Relaxed point defects in BiInK2S4 (P2/c)

Each is one defect in a periodic cell, named by the atoms that it adds and removes. Nearby atoms may have rearranged, and its site needn't be the most stable one. Unless it was free, the lattice is the bulk crystal's, which may come from another functional.

K in place of one Bi atom (Bi11In12K25S48, charge -2), relaxed in r2SCAN+rVV10:
96
Lattice="9.7395 8.0407 -6.6038 9.7395 -8.0407 -6.6038 -13.2447 0 -6.535" pbc="T T T"
K 5.713 1.02 -18.099
S 6.865 -1.259 -16.509
S 3.634 -3.1 -16.394
S 3.437 1.111 -16.143
Bi 4.693 -0.988 -14.873
K 8.464 1.002 -14.864
In 4.685 3.023 -14.867
K 0.847 -3.035 -14.794
Bi 12.337 -1.021 -14.83
K 0.839 5.005 -14.801
K 0.802 0.981 -14.729
S -1.751 -6.926 -13.451
S -1.871 1.136 -13.292
S 5.806 1.116 -13.301
S 13.472 1.126 -13.346
S -1.927 -3.063 -13.195
S 5.685 -3.121 -13.183
S -1.944 4.943 -13.198
S 2.599 -4.962 -13.106
S 2.608 3.126 -13.088
S 10.279 3.095 -13.143
S 2.485 -1.141 -12.967
S 10.173 -1.113 -13.043
K 7.463 -0.998 -11.551
Bi 3.617 1.024 -11.555
K 7.465 3.034 -11.557
K -0.256 -5.024 -11.5
K 7.466 -5.006 -11.502
In -4.025 -3.123 -11.496
In 3.631 -3.045 -11.531
In 11.308 -3.038 -11.542
K -0.214 -0.993 -11.479
K 15.182 -0.962 -11.547
Bi -4.026 1.037 -11.494
Bi 11.304 1.03 -11.537
K -0.202 3.056 -11.486
In -4.024 5.041 -11.495
In 3.627 5.003 -11.518
K -0.251 7.081 -11.511
S 12.445 -1.101 -10.068
S -2.918 -1.088 -9.996
S 4.753 -1.095 -10.037
S 12.332 3.079 -9.951
S 4.761 6.932 -10.015
S 4.65 -4.945 -9.915
S 9.261 -3.08 -9.87
S -3.008 3.078 -9.898
S 4.643 3.086 -9.934
S 9.247 4.918 -9.876
S -2.98 -4.794 -9.797
S -6.122 -3.063 -9.793
S 1.567 -3.105 -9.813
S 9.134 1.113 -9.757
S 1.568 4.958 -9.805
S 1.461 -6.92 -9.712
S -6.182 1.132 -9.7
S 1.461 1.117 -9.707
K 6.421 -2.973 -8.284
K -8.854 0.981 -8.26
In 10.242 3.067 -8.256
K 6.427 4.946 -8.291
K 6.469 -7.038 -8.193
In 2.594 -4.993 -8.227
In 10.246 -5.014 -8.194
K -1.229 -2.972 -8.172
Bi -5.062 -1.04 -8.21
Bi 2.597 -1.031 -8.226
Bi 10.253 -1.042 -8.244
K -1.242 0.998 -8.205
K 6.436 0.997 -8.248
In 2.595 3.046 -8.227
In -5.052 3.066 -8.198
K -1.234 4.948 -8.164
S 8.173 -4.795 -6.659
S -3.942 1.118 -6.699
S 3.732 1.123 -6.748
S -4.067 -3.078 -6.588
S 3.627 -3.105 -6.641
S 8.2 3.076 -6.555
S 3.627 4.959 -6.65
S 8.112 -1.092 -6.457
S 0.548 3.085 -6.521
S 8.067 6.78 -6.548
S -7.254 -1.106 -6.386
S 0.44 -1.1 -6.416
K 5.449 -5.023 -4.951
K 5.405 -0.994 -4.977
K 5.396 3.057 -4.968
In 1.563 -3.045 -4.922
K -2.271 -0.998 -4.905
Bi -6.112 1.031 -4.92
Bi 1.575 1.023 -4.902
S 2.709 -1.135 -3.486
S 2.584 3.127 -3.368
S -0.614 1.112 -3.155
Bi 0.5 -0.988 -1.58
